Relaxed structures: Zn0.375Cd0.625Se/Hg0.25Zn0.3125Cd0.4375Se on InP(001)

Each layer is strained to the substrate's lattice, and an alloy is one quasirandom cell.

Bulk Hg0.25Zn0.3125Cd0.4375Se, strained in its (001) plane (7 Cd, 4 Hg, 16 Se and 5 Zn atoms), relaxed in r2SCAN+rVV10:
32
Lattice="8.3226 0 0 0 8.3226 0 0 0 12.2203" pbc="T T T"
Hg 0.008 0.034 0.622
Hg 4.148 0.034 0.646
Zn 0.023 4.132 0.664
Cd 4.159 4.124 0.671
Se 6.371 4.16 2.138
Se 1.968 4.166 2.156
Se 2.073 8.309 2.27
Se 6.244 8.318 2.253
Hg 2.03 2.106 3.824
Cd 6.303 2.103 3.806
Cd 2.025 6.213 3.84
Cd 6.296 6.215 3.823
Se 4.177 2.098 5.357
Se 4.162 6.219 5.372
Se 8.318 1.975 5.511
Se 8.319 6.363 5.527
Zn 0.027 0.024 6.992
Hg 4.125 0.009 7.008
Cd 4.122 4.149 6.979
Cd 0.026 4.16 6.964
Se 6.373 0.113 8.453
Se 6.239 4.058 8.508
Se 2.071 4.16 8.611
Se 1.943 8.315 8.558
Zn 2.044 2.072 9.927
Zn 6.28 2.08 9.92
Zn 2.037 6.239 9.932
Cd 6.283 6.259 9.928
Se 4.166 2.082 11.199
Se 8.321 2.204 11.33
Se 4.051 6.231 11.303
Se 0.108 6.115 11.436

A superlattice of the two layers (26 Cd, 7 Hg, 48 Se and 15 Zn atoms), relaxed in r2SCAN:
96
Lattice="8.3226 0 0 0 8.3226 0 0 0 36.365" pbc="T T T"
Cd 4.163 0.032 0.808
Zn 8.311 0.038 0.826
Cd 4.165 4.119 0.866
Cd 8.315 4.127 0.866
Se 1.965 0.12 2.278
Se 6.35 0.118 2.293
Se 2.081 4.043 2.452
Se 6.238 4.048 2.467
Zn 2.043 2.032 3.832
Zn 6.278 2.034 3.838
Cd 2.035 6.296 3.796
Cd 6.285 6.297 3.81
Se 4.159 1.946 5.133
Se 0.001 2.069 5.255
Se 4.156 6.343 5.321
Se 0.003 6.235 5.441
Zn 0 0.033 6.669
Zn 4.159 0.032 6.666
Zn 0.001 4.11 6.681
Cd 4.16 4.093 6.683
Se 2.079 0.016 7.99
Se 6.242 0.016 7.988
Se 1.96 4.159 8.138
Se 6.363 4.159 8.136
Cd 2.031 2.03 9.66
Cd 6.293 2.03 9.66
Cd 2.033 6.308 9.671
Cd 6.292 6.308 9.67
Se 4.162 2.059 11.169
Se 4.162 6.279 11.224
Se 0.001 1.944 11.312
Se 0.001 6.4 11.367
Cd 0.003 4.148 12.733
Cd 4.162 4.141 12.743
Zn 0.005 0.046 12.842
Cd 4.163 0.04 12.843
Se 1.965 0.124 14.318
Se 6.364 0.126 14.313
Se 2.08 4.067 14.328
Se 6.246 4.065 14.323
Zn 2.047 2.106 15.778
Zn 6.28 2.105 15.773
Cd 2.038 6.257 15.774
Cd 6.291 6.257 15.762
Se 4.166 2.102 17.056
Se 0 2.232 17.184
Se 4.17 6.231 17.275
Se 8.32 6.114 17.404
Hg 8.316 0.084 18.719
Hg 4.166 0.083 18.761
Zn 0.002 4.116 18.799
Cd 4.181 4.098 18.806
Se 6.374 4.127 20.286
Se 1.968 4.157 20.252
Se 2.071 8.315 20.346
Se 6.253 0.009 20.373
Hg 2.033 2.1 21.915
Cd 6.308 2.087 21.947
Cd 2.028 6.217 21.915
Cd 6.297 6.215 21.913
Se 4.167 2.088 23.459
Se 4.16 6.217 23.451
Se 0.015 1.966 23.616
Se 0.004 6.362 23.606
Cd 0.029 4.163 25.041
Zn 0.029 0.012 25.078
Cd 4.121 4.15 25.055
Hg 4.118 8.32 25.089
Se 6.371 0.105 26.522
Se 6.24 4.053 26.576
Se 1.943 8.301 26.632
Se 2.072 4.15 26.68
Zn 2.046 2.06 27.981
Zn 6.279 2.074 27.976
Zn 2.04 6.225 27.989
Cd 6.279 6.253 27.99
Se 4.165 2.072 29.253
Se 0 2.196 29.381
Se 4.047 6.227 29.356
Se 0.111 6.11 29.481
Hg 0.014 0.027 30.882
Hg 4.138 0.027 30.919
Zn 0.026 4.13 30.916
Cd 4.152 4.12 30.929
Se 1.964 4.167 32.413
Se 6.37 4.172 32.373
Se 2.068 8.293 32.544
Se 6.246 8.293 32.503
Cd 6.295 2.105 34.003
Hg 2.023 2.108 34.07
Cd 2.026 6.196 34.113
Cd 6.292 6.2 34.081
Se 4.193 2.106 35.567
Se 4.168 6.206 35.643
Se 8.284 1.986 35.717
Se 8.311 6.333 35.791
